Relaxed point defects in UHfN2 (I41/amd)

Each is one defect in a periodic cell, named by the atoms that it adds and removes. Nearby atoms may have rearranged, and its site needn't be the most stable one. Unless it was free, the lattice is the bulk crystal's, which may come from another functional.

One N vacancy (Hf16N31U16, net moment 27.3 μB), relaxed in r2SCAN:
63
Lattice="-9.4081 0 0 4.7041 4.7041 9.5019 0 18.8163 19.0039" pbc="T T T"
U 0 2.314 2.339
Hf -4.704 4.704 4.759
N 0 4.704 7.027
U -7.052 4.704 7.124
N -4.704 4.704 7.06
U -2.356 4.704 7.124
Hf -4.704 7.047 7.132
N -7.055 7.055 7.211
N -2.354 7.055 7.211
N -4.704 7.059 9.41
N 0 7.051 9.405
U 0 4.704 9.484
Hf -2.345 7.051 9.504
Hf 2.345 7.051 9.504
U -4.704 9.408 9.514
U 0 9.408 9.502
N -7.043 9.408 9.591
N -2.365 9.408 9.591
N -2.345 7.061 11.787
N 2.345 7.061 11.787
U 0 7.069 11.871
Hf -7.045 9.408 11.874
Hf -2.363 9.408 11.874
U 0 11.747 11.871
N -4.704 9.408 11.952
N 0 9.408 11.979
Hf -4.704 9.408 14.237
N -2.359 9.408 14.159
N 2.359 9.408 14.159
U -7.051 11.767 14.245
U -2.357 11.767 14.245
N -4.704 11.758 14.338
N 0 11.758 14.341
Hf -4.704 14.112 14.293
N -4.704 14.112 16.543
N 0 14.112 16.546
Hf -4.704 11.764 16.623
U -2.351 14.112 16.628
U 2.351 14.112 16.628
N -7.058 16.465 16.713
N -2.351 16.465 16.713
N -4.704 16.469 18.907
N 0 16.462 18.912
Hf -7.049 16.469 19.006
Hf -2.36 16.469 19.006
U 0 18.816 19.044
N -7.034 18.816 19.078
N -2.374 18.816 19.078
N -2.359 16.46 21.289
U 0 16.503 21.343
N 2.359 16.46 21.289
Hf -6.971 18.816 21.379
Hf -2.437 18.816 21.379
N -4.704 18.816 21.452
Hf -4.704 18.816 23.747
N -2.374 18.816 23.673
N 2.374 18.816 23.673
U -2.347 21.161 23.747
U 2.347 21.161 23.747
N -4.704 21.171 23.843
N 0 21.17 23.84
Hf -4.704 21.177 26.136
Hf 0 21.164 26.125
